Relaxed crystal structures

CsTa2O5F (I-4m2), relaxed in r2SCAN:
{"group": "I-4m2", "cell": {"a": 7.531, "c": 10.303}, "sites": [["Cs", "2b", 0, 0, 0.5], ["Cs", "2c", 0, 0.5, 0.25], ["Ta", "8i", 0.2638, 0, 0.1207], ["F", "4e", 0, 0, 0.1967], ["O", "4f", 0, 0.5, 0.946], ["O", "8g", 0.1807, 0.1807, 0], ["O", "8h", 0.3155, 0.8155, 0.25]]}

Cs2HfTa3O9F3 (P213), relaxed in r2SCAN:
{"group": "P2_13", "cell": {"a": 10.617}, "sites": [["Cs", "4a", 0.4973, 0.4973, 0.4973], ["Cs", "4a", 0.7463, 0.7463, 0.7463], ["Hf", "4a", 0.1346, 0.1346, 0.1346], ["Ta", "12b", 0.1126, 0.8696, 0.8579], ["F", "12b", 0.186, -0.0025, -0.0009], ["O", "12b", 0.8152, 0.997, 1.0002], ["O", "12b", 0.0583, 0.255, 0.2547], ["O", "12b", 0.4386, 0.253, 0.2442]]}

Cs2Ta3IO12 (P4332), relaxed in r2SCAN:
{"group": "P4_332", "cell": {"a": 10.396}, "sites": [["Cs", "8c", 0.501, 0.501, 0.501], ["Ta", "12d", 0.125, 0.6219, 0.6281], ["I", "4a", 0.125, 0.125, 0.125], ["O", "24e", 0.0027, 0.0042, 0.8129], ["O", "24e", 0.0043, 0.1896, 0.0071]]}

Cs2Ta3ReO12 (P4332), relaxed in r2SCAN:
{"group": "P4_332", "cell": {"a": 10.421}, "sites": [["Cs", "8c", 0.5021, 0.5021, 0.5021], ["Ta", "12d", 0.125, 0.6225, 0.6275], ["Re", "4a", 0.125, 0.125, 0.125], ["O", "24e", 0.003, 0.184, 0.0077], ["O", "24e", 0.0044, 0.0057, 0.813]]}

Cs2HfTa3O9F3 (P-43m), relaxed in r2SCAN:
{"group": "P-43m", "cell": {"a": 10.6}, "sites": [["Cs", "1b", 0.5, 0.5, 0.5], ["Cs", "3d", 0.5, 0, 0], ["Cs", "4e", 0.7359, 0.7359, 0.7359], ["Hf", "4e", 0.1351, 0.1351, 0.1351], ["Ta", "12i", 0.3671, 0.3671, 0.1188], ["F", "6f", 0.1837, 0, 0], ["F", "6g", 0.1947, 0.5, 0.5], ["O", "12h", 0.3195, 0.5, 0], ["O", "12i", 0.2509, 0.2509, 0.0492], ["O", "12i", 0.2476, 0.2476, 0.4317]]}

Ba3Ta6Si4O26 (P-62m), relaxed in BEEF-vdW:
{"group": "P-62m", "cell": {"a": 9.121, "c": 7.823}, "sites": [["Ba", "3g", 0.6016, 0, 0.5], ["Ta", "6i", 0.2381, 0, 0.2444], ["Si", "4h", "1/3", "2/3", 0.2057], ["O", "2c", "1/3", "2/3", 0], ["O", "3f", 0.2758, 0, 0], ["O", "3g", 0.2285, 0, 0.5], ["O", "6i", 0.8218, 0, 0.2345], ["O", "12l", 0.4883, 0.1825, 0.2835]]}

CsTaWO6 (P4122), relaxed in r2SCAN:
{"group": "P4_122", "cell": {"a": 7.344, "c": 10.399}, "sites": [["Cs", "4c", 0.2537, 0.2537, 0.375], ["Ta", "4a", 0, 0.248, 0], ["W", "4b", 0.5, 0.2494, 0], ["O", "4c", 0.9373, 0.9373, 0.375], ["O", "4c", 0.5651, 0.5651, 0.375], ["O", "8d", 0.2551, 0.2589, 0.0601], ["O", "8d", 0.44, 0.0696, 0.8779]]}

CsTaWO6 (Imma), relaxed in r2SCAN:
{"group": "Imma", "cell": {"a": 7.375, "b": 7.311, "c": 10.401}, "sites": [["Cs", "4e", 0, 0.25, 0.3774], ["W", "4a", 0, 0, 0], ["Ta", "4d", 0.25, 0.25, 0.75], ["O", "4e", 0, 0.25, 0.0575], ["O", "4e", 0, 0.25, 0.6865], ["O", "16j", 0.1814, 0.0605, 0.8775]]}

RbTa2O5F (I-4m2), relaxed in r2SCAN:
{"group": "I-4m2", "cell": {"a": 7.516, "c": 10.248}, "sites": [["Rb", "2b", 0, 0, 0.5], ["Rb", "2c", 0, 0.5, 0.25], ["Ta", "8i", 0.264, 0, 0.1206], ["F", "4e", 0, 0, 0.1989], ["O", "4f", 0, 0.5, 0.9483], ["O", "8g", 0.1812, 0.1812, 0], ["O", "8h", 0.3145, 0.8145, 0.25]]}

CsRbTa4O10F2 (I-4m2), relaxed in r2SCAN:
{"group": "I-4m2", "cell": {"a": 7.525, "c": 10.269}, "sites": [["Cs", "2b", 0, 0, 0.5], ["Rb", "2c", 0, 0.5, 0.25], ["Ta", "8i", 0.2642, 0, 0.1203], ["F", "4e", 0, 0, 0.1964], ["O", "4f", 0, 0.5, 0.9484], ["O", "8g", 0.1809, 0.1809, 0], ["O", "8h", 0.315, 0.815, 0.25]]}

CsTa2O5F (P41212), relaxed in r2SCAN:
{"group": "P4_12_12", "cell": {"a": 7.366, "c": 10.728}, "sites": [["Cs", "4a", 0.7521, 0.7521, 0], ["Ta", "8b", 0.2605, 1.0099, 0.1472], ["F", "4a", 0.0686, 0.0686, 0], ["O", "4a", 0.4489, 0.4489, 0], ["O", "8b", 0.4545, 0.0722, 0.0207], ["O", "8b", 0.2431, 0.2671, 0.1802]]}

CsTa2O5F (Pna21), relaxed in r2SCAN:
{"group": "Pna2_1", "cell": {"a": 7.37, "b": 10.701, "c": 7.393}, "sites": [["Cs", "4a", 0.4952, 0.6284, 0.25], ["Ta", "4a", 0.2565, 0.2701, 0.2489], ["Ta", "4a", 0.5227, 0.9921, 0.9861], ["F", "4a", 0.3193, 0.1309, 0.0454], ["O", "4a", 0.698, 0.1136, 0.4271], ["O", "4a", 0.3129, 0.1332, 0.4272], ["O", "4a", 0.6977, 0.1203, 0.0476], ["O", "4a", 0.5121, 0.3056, 0.2315], ["O", "4a", 0.4971, 0.9435, 0.2379]]}
